Relaxed point defects in Mg2InSbN4 (Pmn21)

Each is one defect in a periodic cell, named by the atoms that it adds and removes. Nearby atoms may have rearranged, and its site needn't be the most stable one. Unless it was free, the lattice is the bulk crystal's, which may come from another functional.

In in place of one Sb atom (In9Mg16N32Sb7, charge -2), relaxed in r2SCAN:
64
Lattice="6.8313 5.9434 -5.4865 6.8313 -5.9434 -5.4865 -6.8313 5.9434 -5.4865" pbc="T T T"
Mg 5.111 4.949 -13.732
N 3.425 3.868 -13.145
N 5.01 6.909 -13.072
N 6.831 4.038 -12.998
Mg 1.702 0.986 -10.967
Mg 5.109 0.973 -10.974
Mg 8.551 0.973 -10.973
Mg 11.96 0.986 -10.967
Sb -0.001 3.975 -10.97
In 3.408 3.956 -10.98
Sb 6.831 3.997 -10.996
Mg 1.701 6.944 -10.973
Mg 5.145 6.94 -10.967
N -0.001 2.048 -10.418
N 6.831 2.074 -10.434
N -0.001 8.01 -10.41
N 3.404 1.931 -10.254
N 10.258 1.93 -10.253
N 5.208 4.947 -10.319
N 1.62 4.976 -10.344
N 3.406 7.852 -10.257
Sb 3.417 1.961 -8.256
In 6.831 1.981 -8.258
Sb 10.243 1.962 -8.255
Sb 3.422 7.901 -8.261
Mg 1.719 -0.995 -8.245
Mg 5.115 -0.988 -8.245
Mg 8.546 -0.988 -8.244
In 0 2.025 -8.203
Mg -1.701 4.941 -8.234
Mg 1.699 4.941 -8.234
Mg 5.116 4.956 -8.229
In 0 7.926 -8.229
N 3.405 -2.076 -7.659
N -3.428 3.875 -7.677
N 3.428 3.874 -7.676
N -0.001 4.045 -7.663
N 1.82 0.965 -7.585
N 5.033 1.002 -7.565
N 8.629 1.002 -7.564
N -1.807 6.935 -7.591
N 1.806 6.934 -7.59
N 5.017 6.923 -7.563
N 6.83 -1.915 -7.486
N 6.83 4.028 -7.521
In 3.42 -1.988 -5.493
Mg 1.685 0.997 -5.481
Mg 5.129 0.999 -5.487
In -3.375 3.982 -5.482
In -0.001 4.007 -5.517
In 3.373 3.982 -5.482
Sb 6.831 3.98 -5.518
N 5.209 -0.968 -4.857
N -0.001 1.946 -4.914
N 1.62 -0.996 -4.832
N 3.423 1.908 -4.771
N -5.234 4.949 -4.843
N 5.232 4.948 -4.844
N -1.722 5.037 -4.78
N 1.719 5.036 -4.78
In -0.001 1.999 -2.809
Sb 3.408 1.959 -2.774
Mg 1.714 -0.987 -2.742
N 1.813 0.98 -2.077

In in place of one Sb atom (In9Mg16N32Sb7, charge -1, atomic moments summing to 0.7 μB), relaxed in r2SCAN:
64
Lattice="6.8313 5.9434 -5.4865 6.8313 -5.9434 -5.4865 -6.8313 5.9434 -5.4865" pbc="T T T"
Mg 5.114 4.948 -13.726
N 3.424 3.871 -13.148
N 5.018 6.914 -13.072
N 6.831 4.04 -12.997
Mg 1.703 0.988 -10.969
Mg 5.119 0.996 -10.985
Mg 8.541 0.995 -10.984
Mg 11.958 0.988 -10.97
In 3.41 3.952 -10.98
Sb 6.83 3.994 -10.996
Mg 1.703 6.943 -10.972
Mg 5.143 6.923 -10.975
N -0.001 2.052 -10.424
N 6.83 2.075 -10.43
N -0.001 8.01 -10.41
N 3.407 1.923 -10.25
N 10.254 1.922 -10.252
N 5.209 4.945 -10.319
N 1.618 4.972 -10.344
N 3.421 7.857 -10.261
Sb 3.414 1.961 -8.253
In 6.831 1.984 -8.256
Sb 10.247 1.961 -8.254
Sb 3.423 7.904 -8.261
Mg 1.716 -0.995 -8.24
Mg 5.12 -0.986 -8.223
Mg 8.544 -0.986 -8.222
In 0 2.01 -8.223
Mg -1.701 4.955 -8.247
Mg 1.699 4.955 -8.244
Mg 5.113 4.954 -8.23
In 0 7.935 -8.232
N 3.408 -2.072 -7.664
N -3.415 3.877 -7.673
N 3.413 3.877 -7.671
N 1.813 0.97 -7.584
N 5.03 1.004 -7.565
N 8.632 1.005 -7.564
N -0.003 4.035 -7.639
N -1.806 6.937 -7.595
N 1.806 6.937 -7.595
N 5.015 6.921 -7.566
N 6.832 -1.918 -7.493
N 6.831 4.029 -7.522
In 3.419 -1.992 -5.496
Sb 6.83 -1.966 -5.492
Mg 1.687 0.978 -5.487
Mg 5.126 1 -5.487
In -3.385 3.971 -5.491
In 0 3.982 -5.521
In 3.382 3.971 -5.489
Sb 6.83 3.976 -5.523
N 5.209 -0.972 -4.86
N 0 1.96 -4.894
N 1.621 -1 -4.832
N 3.409 1.913 -4.773
N -5.229 4.949 -4.843
N 5.226 4.948 -4.843
N -1.713 5.045 -4.78
N 1.71 5.044 -4.777
In 0 1.986 -2.773
Sb 3.407 1.961 -2.773
Mg 1.717 -0.989 -2.744
N 1.816 0.977 -2.078
